Relaxed structures: P213 PdGa(110) on P63/mmc Cr2AlC(0001)

2 cells of PdGa(110) on 10 of Cr2AlC(0001), with [001] along [1-100]; the film is strained by +2.1% and +0.1% in the plane and −1.1% along its normal. The learned potential PET-MAD placed the film on the substrate, for up to three pairs of terminations. DFT then relaxed up to 6 Å on each side of the interface, with the rest of the substrate held and the rest of the film rigid, and the same atoms of each slab alone.

The interface (20 Al, 20 C, 40 Cr, 32 Ga and 32 Pd atoms), relaxed in r2SCAN+rVV10:
144
Lattice="0 4.8917 0 -14.1211 0 0 0 0 38.4" pbc="T T F"
Al -11.302 1.637 6.728
Al -8.477 1.637 6.728
Al -5.653 1.637 6.728
Al -2.829 1.637 6.728
Al -0.005 1.637 6.728
Al -12.714 4.082 6.728
Al -9.89 4.082 6.728
Al -7.065 4.082 6.728
Al -4.241 4.082 6.728
Al -1.417 4.082 6.728
Cr -12.709 0.818 8.904
Cr -9.885 0.818 8.904
Cr -7.061 0.818 8.904
Cr -4.237 0.818 8.904
Cr -1.412 0.818 8.904
Cr -11.297 3.264 8.904
Cr -8.473 3.264 8.904
Cr -5.649 3.264 8.904
Cr -2.824 3.264 8.904
Cr 0 3.264 8.904
C -11.297 0.004 9.962
C -8.473 0.004 9.962
C -5.649 0.004 9.962
C -2.824 0.004 9.962
C 0 0.004 9.962
C -12.709 2.45 9.962
C -9.885 2.45 9.962
C -7.061 2.45 9.962
C -4.236 2.45 9.962
C -1.412 2.45 9.962
Cr -11.296 1.633 11.043
Cr -8.472 1.633 11.043
Cr -5.647 1.633 11.043
Cr -2.823 1.633 11.043
Cr 0.001 1.633 11.043
Cr -12.708 4.079 11.043
Cr -9.884 4.079 11.043
Cr -7.06 4.079 11.043
Cr -4.235 4.079 11.043
Cr -1.411 4.079 11.043
Al -12.707 0.821 13.133
Al -9.9 0.807 13.129
Al -7.083 0.816 13.108
Al -4.223 0.8 13.11
Al -1.412 0.8 13.125
Al -2.818 3.244 13.123
Al -11.299 3.262 13.135
Al -8.498 3.254 13.124
Al -5.646 3.265 13.109
Al -0.005 3.262 13.133
Cr -11.291 1.645 15.241
Cr -8.513 1.612 15.214
Cr -5.655 1.607 15.15
Cr -2.817 1.587 15.224
Cr -0.023 1.618 15.214
Cr -12.714 4.09 15.224
Cr -7.085 4.066 15.168
Cr -4.221 4.058 15.193
Cr -1.443 4.059 15.229
Cr -9.899 4.082 15.252
C -7.057 2.428 16.2
C -4.255 2.414 16.228
C -5.665 4.874 16.219
C -11.292 0.028 16.328
C -1.442 2.418 16.299
C -12.714 2.472 16.274
C -8.472 4.879 16.315
C -0.043 4.875 16.292
C -9.884 2.449 16.356
C -2.826 4.863 16.352
Cr -12.756 0.835 17.297
Cr -7.043 0.838 17.277
Cr -4.285 0.791 17.288
Cr -8.407 3.235 17.305
Cr -5.681 3.239 17.263
Cr -2.86 3.199 17.338
Cr -0.034 3.23 17.311
Cr -9.876 0.807 17.391
Cr -1.403 0.803 17.392
Cr -11.32 3.282 17.362
Ga -11.471 1.667 19.228
Ga -4.447 2.261 19.204
Ga -13.068 4.337 19.305
Ga -6.03 4.721 19.333
Ga -9.136 3.914 19.529
Ga -1.685 3.853 19.488
Pd -7.028 2.324 19.635
Pd -14.001 1.962 19.725
Pd -2.539 1.19 20.422
Pd -9.518 1.218 20.609
Pd -11.293 3.599 20.926
Pd -4.271 3.821 21.065
Pd -0.049 4.613 21.557
Pd -7.068 4.758 21.594
Ga -11.986 1.161 21.726
Ga -4.959 1.354 21.654
Ga -0.786 2.156 22.13
Ga -7.781 2.272 22.128
Ga -9.535 4.628 22.637
Ga -2.454 4.701 22.634
Pd -10.31 2.248 23.303
Pd -3.227 2.27 23.272
Ga -12.472 3.67 23.322
Ga -5.42 3.721 23.362
Pd -13.145 1.192 24.004
Pd -6.066 1.231 24.016
Pd -7.821 3.657 24.251
Pd -0.76 3.657 24.251
Ga -8.476 1.268 24.983
Ga -1.415 1.268 24.983
Pd -10.585 4.696 24.993
Pd -3.524 4.696 24.993
Ga -11.364 2.173 25.615
Ga -4.304 2.173 25.615
Ga -13.107 4.608 26.058
Ga -6.046 4.608 26.058
Pd -13.851 2.222 26.694
Pd -6.79 2.222 26.694
Ga -8.916 3.701 26.709
Ga -1.855 3.701 26.709
Pd -9.586 1.234 27.376
Pd -2.525 1.234 27.376
Pd -11.367 3.653 27.683
Pd -4.306 3.653 27.683
Ga -12.004 1.249 28.432
Ga -4.943 1.249 28.432
Pd -14.119 4.652 28.374
Pd -7.059 4.652 28.374
Ga -7.792 2.159 29.027
Ga -0.732 2.159 29.027
Ga -9.579 4.556 29.356
Ga -2.519 4.556 29.356
Pd -10.331 2.235 30.054
Pd -3.27 2.235 30.054
Ga -12.488 3.645 30.383
Ga -5.428 3.645 30.383
Pd -13.121 1.198 30.764
Pd -6.06 1.198 30.764
Pd -7.878 3.67 31.026
Pd -0.817 3.67 31.026
Ga -8.458 1.256 31.626
Ga -1.398 1.256 31.626
Pd -10.562 4.748 31.561
Pd -3.501 4.748 31.561

The strained slab of P213 PdGa(110) alone (32 Ga and 32 Pd atoms), relaxed in r2SCAN+rVV10:
64
Lattice="0 4.8917 0 -14.1211 0 0 0 0 25.92" pbc="T T F"
Ga -11.534 1.568 6.677
Ga -4.473 1.569 6.677
Ga -13.239 4.507 6.914
Ga -6.178 4.507 6.915
Pd -13.896 2.145 7.552
Pd -6.835 2.145 7.552
Ga -8.973 3.558 7.557
Ga -1.912 3.558 7.557
Pd -9.608 1.066 8.155
Pd -2.547 1.067 8.155
Pd -11.359 3.567 8.479
Pd -4.299 3.567 8.479
Ga -12.026 1.158 9.322
Ga -4.966 1.158 9.322
Pd -7.121 4.642 9.277
Pd -0.06 4.642 9.277
Ga -7.89 2.098 9.874
Ga -0.829 2.098 9.874
Ga -9.621 4.583 10.293
Ga -2.561 4.583 10.293
Pd -10.365 2.198 10.937
Pd -3.305 2.198 10.937
Ga -12.498 3.637 10.956
Ga -5.438 3.637 10.956
Pd -13.151 1.151 11.689
Pd -6.09 1.151 11.689
Pd -7.85 3.6 11.914
Pd -0.789 3.6 11.914
Ga -8.505 1.211 12.646
Ga -1.444 1.211 12.646
Pd -10.614 4.639 12.656
Pd -3.553 4.639 12.656
Ga -11.393 2.116 13.278
Ga -4.333 2.116 13.278
Ga -13.136 4.551 13.721
Ga -6.075 4.551 13.721
Pd -13.88 2.164 14.357
Pd -6.819 2.164 14.357
Ga -8.945 3.644 14.372
Ga -1.884 3.644 14.372
Pd -9.615 1.177 15.039
Pd -2.554 1.177 15.039
Pd -11.396 3.596 15.346
Pd -4.335 3.596 15.346
Pd -7.088 4.595 16.037
Pd -0.027 4.595 16.037
Ga -12.033 1.192 16.095
Ga -4.972 1.192 16.095
Ga -7.822 2.102 16.69
Ga -0.761 2.102 16.69
Ga -9.608 4.499 17.019
Ga -2.548 4.499 17.019
Pd -10.36 2.178 17.717
Pd -3.299 2.178 17.717
Ga -12.517 3.587 18.046
Ga -5.457 3.587 18.046
Pd -13.15 1.14 18.427
Pd -6.089 1.14 18.427
Pd -7.907 3.613 18.689
Pd -0.846 3.613 18.689
Pd -10.591 4.691 19.224
Pd -3.53 4.691 19.224
Ga -8.487 1.199 19.289
Ga -1.427 1.199 19.289

The interface (20 Al, 20 C, 40 Cr, 32 Ga and 32 Pd atoms), relaxed in r2SCAN+rVV10:
144
Lattice="0 4.8917 0 -14.1211 0 0 0 0 38.4" pbc="T T F"
Al -11.302 1.637 6.609
Al -8.477 1.637 6.609
Al -5.653 1.637 6.609
Al -2.829 1.637 6.609
Al -0.005 1.637 6.609
Al -12.714 4.082 6.609
Al -9.89 4.082 6.609
Al -7.065 4.082 6.609
Al -4.241 4.082 6.609
Al -1.417 4.082 6.609
Cr -12.709 0.818 8.785
Cr -9.885 0.818 8.785
Cr -7.061 0.818 8.785
Cr -4.237 0.818 8.785
Cr -1.412 0.818 8.785
Cr -11.297 3.264 8.785
Cr -8.473 3.264 8.785
Cr -5.649 3.264 8.785
Cr -2.824 3.264 8.785
Cr 0 3.264 8.785
C -11.297 0.004 9.843
C -8.473 0.004 9.843
C -5.649 0.004 9.843
C -2.824 0.004 9.843
C 0 0.004 9.843
C -12.709 2.45 9.843
C -9.885 2.45 9.843
C -7.061 2.45 9.843
C -4.236 2.45 9.843
C -1.412 2.45 9.843
Cr -11.296 1.633 10.924
Cr -8.472 1.633 10.924
Cr -5.647 1.633 10.924
Cr -2.823 1.633 10.924
Cr 0.001 1.633 10.924
Cr -12.708 4.079 10.924
Cr -9.884 4.079 10.924
Cr -7.06 4.079 10.924
Cr -4.235 4.079 10.924
Cr -1.411 4.079 10.924
Al -12.722 0.823 12.984
Al -9.863 0.809 12.991
Al -7.065 0.82 13.007
Al -4.232 0.822 13.014
Al -1.427 0.796 13.003
Al -11.279 3.271 12.99
Al -8.463 3.256 13.004
Al -5.649 3.279 13.015
Al -2.826 3.254 13.013
Al -0.031 3.25 12.994
Cr -11.281 1.599 15.024
Cr -12.736 4.059 15.015
Cr -8.481 1.625 15.123
Cr -5.65 1.644 15.093
Cr -2.808 1.631 15.127
Cr -0.038 1.61 15.073
Cr -9.844 4.086 15.088
Cr -7.083 4.113 15.114
Cr -4.222 4.083 15.102
Cr -1.429 4.063 15.127
C -12.743 2.424 16.06
C -11.296 4.863 16.076
C -5.651 0.006 16.175
C -1.39 2.444 16.221
C -9.867 2.45 16.164
C -7.104 2.493 16.151
C -4.222 2.475 16.17
C -2.804 4.875 16.229
C -0.015 4.866 16.154
C -8.486 0.025 16.266
Cr -12.694 0.796 17.105
Cr -11.344 3.189 17.057
Cr -9.974 0.831 17.227
Cr -4.233 0.83 17.159
Cr -7.033 0.893 17.208
Cr -14.073 3.237 17.223
Cr -5.676 3.234 17.195
Cr -1.38 0.829 17.252
Cr -2.813 3.236 17.269
Cr -8.476 3.273 17.252
Ga -11.416 4.421 19.04
Ga -4.389 4.144 19.063
Ga -0.023 0.167 19.277
Ga -7.155 4.67 19.328
Pd -12.159 1.925 19.393
Pd -5.146 1.692 19.451
Pd -7.869 2.377 19.828
Pd -0.839 2.663 19.775
Pd -2.436 0.252 20.078
Pd -9.472 0.125 20.346
Ga -10.189 2.544 20.863
Ga -3.171 2.552 20.872
Pd -5.426 3.988 21.241
Pd -12.533 4.077 21.183
Ga -6.21 1.588 21.725
Ga -13.294 1.679 21.67
Ga -0.898 4.047 22.007
Ga -7.894 3.94 22.069
Pd -1.601 1.556 22.645
Ga -3.664 0.08 22.746
Pd -8.64 1.509 22.709
Ga -10.761 0.099 22.768
Pd -11.42 2.581 23.392
Pd -4.343 2.557 23.427
Pd -13.208 0.135 23.734
Pd -6.118 0.104 23.773
Ga -13.845 2.5 24.411
Ga -6.785 2.5 24.411
Pd -8.894 3.964 24.42
Pd -1.833 3.964 24.42
Ga -9.673 1.595 25.043
Ga -2.613 1.595 25.043
Ga -11.416 4.052 25.485
Ga -4.355 4.052 25.485
Ga -7.225 0.067 26.136
Ga -0.164 0.067 26.136
Pd -12.16 1.547 26.122
Pd -5.1 1.547 26.122
Pd -7.885 2.547 26.786
Pd -0.824 2.547 26.786
Pd -9.668 0.098 27.116
Pd -2.608 0.098 27.116
Ga -10.32 2.51 27.834
Ga -3.26 2.51 27.834
Pd -12.439 3.989 27.807
Pd -5.378 3.989 27.807
Ga -13.152 1.613 28.463
Ga -6.092 1.613 28.463
Ga -7.887 4.049 28.849
Ga -0.827 4.049 28.849
Pd -8.61 1.53 29.41
Pd -1.55 1.53 29.41
Ga -10.813 0.036 29.673
Ga -3.753 0.036 29.673
Pd -11.398 2.527 30.266
Pd -4.337 2.527 30.266
Pd -13.232 0.144 30.467
Pd -6.172 0.144 30.467
Ga -13.784 2.585 31.121
Ga -6.723 2.585 31.121
Pd -8.922 3.933 31.132
Pd -1.862 3.933 31.132
Ga -9.56 1.489 31.766
Ga -2.499 1.489 31.766

The strained slab of P213 PdGa(110) alone (32 Ga and 32 Pd atoms), relaxed in r2SCAN+rVV10:
64
Lattice="0 4.8917 0 -14.1211 0 0 0 0 26.88" pbc="T T F"
Ga -11.591 3.965 6.952
Ga -4.528 3.965 6.953
Ga -7.326 0.162 7.553
Ga -0.266 0.163 7.553
Pd -12.182 1.519 7.569
Pd -5.12 1.518 7.569
Pd -7.823 2.612 8.225
Pd -0.763 2.613 8.225
Pd -9.697 0.099 8.434
Pd -2.637 0.1 8.434
Ga -10.254 2.492 9.025
Ga -3.193 2.493 9.027
Pd -12.46 3.978 9.311
Pd -5.4 3.978 9.311
Ga -13.201 1.599 9.865
Ga -6.141 1.599 9.865
Ga -7.933 4.055 10.249
Ga -0.872 4.055 10.25
Ga -10.75 0.077 10.899
Ga -3.689 0.077 10.899
Pd -8.648 1.537 10.887
Pd -1.587 1.537 10.887
Pd -11.416 2.567 11.588
Pd -4.356 2.567 11.588
Pd -13.198 0.115 11.922
Pd -6.138 0.115 11.922
Ga -13.855 2.51 12.584
Ga -6.794 2.51 12.584
Pd -8.903 3.974 12.594
Pd -1.842 3.974 12.594
Ga -9.683 1.605 13.216
Ga -2.622 1.605 13.216
Ga -11.425 4.062 13.659
Ga -4.365 4.062 13.659
Ga -7.234 0.077 14.31
Ga -0.173 0.077 14.31
Pd -12.169 1.556 14.295
Pd -5.109 1.556 14.295
Pd -7.894 2.557 14.96
Pd -0.833 2.557 14.96
Pd -9.678 0.107 15.29
Pd -2.617 0.107 15.29
Ga -10.33 2.519 16.007
Ga -3.269 2.519 16.007
Pd -12.448 3.999 15.98
Pd -5.387 3.999 15.98
Ga -13.162 1.623 16.637
Ga -6.101 1.623 16.637
Ga -7.897 4.058 17.023
Ga -0.836 4.058 17.023
Pd -8.62 1.54 17.584
Pd -1.559 1.54 17.584
Ga -10.823 0.046 17.846
Ga -3.762 0.046 17.846
Pd -11.407 2.537 18.439
Pd -4.346 2.537 18.439
Pd -13.242 0.153 18.641
Pd -6.181 0.153 18.641
Ga -13.793 2.594 19.295
Ga -6.732 2.594 19.295
Pd -8.931 3.942 19.306
Pd -1.871 3.942 19.306
Ga -9.569 1.499 19.939
Ga -2.509 1.499 19.939

The interface (20 Al, 20 C, 40 Cr, 32 Ga and 32 Pd atoms), relaxed in r2SCAN+rVV10:
144
Lattice="0 4.8917 0 -14.1211 0 0 0 0 38.4" pbc="T T F"
Al -11.302 1.637 6.66
Al -8.477 1.637 6.66
Al -5.653 1.637 6.66
Al -2.829 1.637 6.66
Al -0.005 1.637 6.66
Al -12.714 4.082 6.66
Al -9.89 4.082 6.66
Al -7.065 4.082 6.66
Al -4.241 4.082 6.66
Al -1.417 4.082 6.66
Cr -12.709 0.818 8.836
Cr -9.885 0.818 8.836
Cr -7.061 0.818 8.836
Cr -4.237 0.818 8.836
Cr -1.412 0.818 8.836
Cr -11.297 3.264 8.836
Cr -8.473 3.264 8.836
Cr -5.649 3.264 8.836
Cr -2.824 3.264 8.836
Cr 0 3.264 8.836
C -11.297 0.004 9.893
C -8.473 0.004 9.893
C -5.649 0.004 9.893
C -2.824 0.004 9.893
C 0 0.004 9.893
C -12.709 2.45 9.893
C -9.885 2.45 9.893
C -7.061 2.45 9.893
C -4.236 2.45 9.893
C -1.412 2.45 9.893
Cr -11.296 1.633 10.975
Cr -8.472 1.633 10.975
Cr -5.647 1.633 10.975
Cr -2.823 1.633 10.975
Cr 0.001 1.633 10.975
Cr -12.708 4.079 10.975
Cr -9.884 4.079 10.975
Cr -7.06 4.079 10.975
Cr -4.235 4.079 10.975
Cr -1.411 4.079 10.975
Al -12.686 0.823 13.03
Al -1.433 0.817 13.038
Al -14.119 3.275 13.033
Al -11.268 3.255 13.045
Al -9.871 0.796 13.056
Al -7.059 0.816 13.064
Al -4.236 0.798 13.062
Al -2.843 3.247 13.057
Al -8.476 3.251 13.066
Al -5.641 3.258 13.074
Cr -14.11 1.62 15.07
Cr -11.261 1.625 15.14
Cr -12.684 4.083 15.085
Cr -7.074 4.063 15.143
Cr -1.426 4.08 15.098
Cr -8.501 1.607 15.172
Cr -5.62 1.611 15.171
Cr -2.845 1.602 15.17
Cr -9.872 4.066 15.184
Cr -4.215 4.065 15.199
C -1.393 2.408 16.132
C -12.722 2.458 16.124
C -14.095 4.883 16.128
C -11.277 0.01 16.238
C -7.083 2.425 16.183
C -5.64 4.881 16.238
C -2.818 0.013 16.288
C -9.874 2.436 16.293
C -4.208 2.437 16.293
C -8.487 4.869 16.276
Cr -12.726 0.843 17.173
Cr -7.073 0.816 17.238
Cr -1.324 0.79 17.23
Cr -11.361 3.25 17.197
Cr -5.708 3.226 17.223
Cr -2.694 3.247 17.227
Cr -0.025 3.254 17.171
Cr -9.883 0.8 17.332
Cr -8.432 3.233 17.316
Cr -4.24 0.816 17.377
Pd -4.104 3.215 19.244
Ga -13.081 4.33 19.189
Ga -6.084 4.674 19.247
Ga -2.143 1.752 19.439
Pd -10.811 3.127 19.448
Pd -13.753 1.88 19.518
Pd -6.751 2.191 19.582
Pd -1.439 4.234 19.667
Pd -8.518 4.574 19.693
Ga -9.003 1.976 20.51
Pd -11.306 0.66 20.59
Pd -4.177 0.738 20.624
Ga -12.278 2.86 21.433
Ga -5.076 2.963 21.46
Ga -13.979 0.515 21.635
Ga -6.774 0.669 21.707
Pd -0.556 3.016 22.229
Ga -9.679 4.576 22.239
Ga -2.567 4.559 22.179
Pd -7.557 3.179 22.274
Pd -10.306 2.103 22.951
Pd -3.239 2.074 23.011
Pd -12.081 4.564 23.295
Pd -4.991 4.608 23.318
Pd -7.82 0.719 24.003
Pd -0.758 0.687 23.992
Ga -12.759 2.149 24.033
Ga -5.678 2.183 24.043
Ga -8.567 3.098 24.613
Ga -1.507 3.098 24.613
Ga -10.31 0.64 25.056
Ga -3.249 0.64 25.056
Pd -11.054 3.146 25.692
Pd -3.994 3.146 25.692
Ga -13.179 4.625 25.706
Ga -6.119 4.625 25.706
Pd -13.865 2.131 26.428
Pd -6.804 2.131 26.428
Pd -8.553 4.587 26.665
Pd -1.492 4.587 26.665
Pd -11.355 0.707 27.398
Pd -4.294 0.707 27.398
Ga -9.219 2.174 27.398
Ga -2.159 2.174 27.398
Ga -12.076 3.091 28.056
Ga -5.016 3.091 28.056
Ga -13.825 0.629 28.466
Ga -6.765 0.629 28.466
Pd -7.517 3.164 29.043
Pd -0.457 3.164 29.043
Ga -9.66 4.614 29.057
Ga -2.599 4.614 29.057
Pd -10.306 2.124 29.859
Pd -3.246 2.124 29.859
Pd -12.09 4.52 30.149
Pd -5.029 4.52 30.149
Pd -7.812 0.73 30.783
Pd -0.752 0.73 30.783
Ga -12.719 2.115 30.752
Ga -5.658 2.115 30.752
Ga -8.397 3.111 31.448
Ga -1.337 3.111 31.448
Ga -10.19 0.108 31.707
Ga -3.129 0.108 31.707

The strained slab of P213 PdGa(110) alone (32 Ga and 32 Pd atoms), relaxed in r2SCAN+rVV10:
64
Lattice="0 4.8917 0 -14.1211 0 0 0 0 25.92" pbc="T T F"
Ga -13.201 4.481 6.606
Ga -6.141 4.481 6.606
Pd -11.101 3.102 6.69
Pd -4.041 3.103 6.69
Pd -13.758 2.008 7.213
Pd -6.697 2.008 7.213
Pd -8.51 4.452 7.516
Pd -1.45 4.452 7.516
Ga -9.146 2.011 7.871
Ga -2.086 2.011 7.869
Pd -11.295 0.613 8.177
Pd -4.234 0.613 8.177
Ga -12.076 2.938 8.899
Ga -5.015 2.938 8.899
Ga -13.838 0.529 9.247
Ga -6.778 0.529 9.247
Pd -7.53 3.017 9.857
Pd -0.47 3.017 9.857
Ga -9.631 4.511 9.857
Ga -2.57 4.511 9.857
Pd -10.279 2.021 10.572
Pd -3.219 2.021 10.572
Pd -12.04 4.489 10.864
Pd -4.979 4.489 10.864
Pd -7.778 0.623 11.578
Pd -0.718 0.623 11.578
Ga -12.714 2.079 11.577
Ga -5.653 2.08 11.577
Ga -8.538 3.006 12.188
Ga -1.477 3.006 12.188
Ga -10.28 0.549 12.631
Ga -3.22 0.549 12.631
Pd -11.025 3.054 13.267
Pd -3.964 3.054 13.267
Ga -13.15 4.534 13.282
Ga -6.089 4.534 13.282
Pd -13.835 2.04 14.004
Pd -6.775 2.04 14.004
Pd -8.523 4.496 14.24
Pd -1.462 4.496 14.24
Pd -11.325 0.615 14.973
Pd -4.264 0.615 14.973
Ga -9.189 2.082 14.973
Ga -2.129 2.082 14.973
Ga -12.047 3 15.631
Ga -4.986 3 15.631
Ga -13.796 0.537 16.042
Ga -6.735 0.537 16.042
Pd -7.488 3.073 16.619
Pd -0.427 3.073 16.619
Ga -9.63 4.522 16.632
Ga -2.57 4.522 16.632
Pd -10.277 2.033 17.434
Pd -3.216 2.033 17.434
Pd -12.06 4.429 17.725
Pd -5 4.429 17.725
Ga -12.689 2.024 18.328
Ga -5.628 2.024 18.328
Pd -7.782 0.638 18.359
Pd -0.722 0.638 18.359
Ga -8.367 3.02 19.024
Ga -1.307 3.02 19.024
Ga -10.16 0.016 19.282
Ga -3.099 0.016 19.282
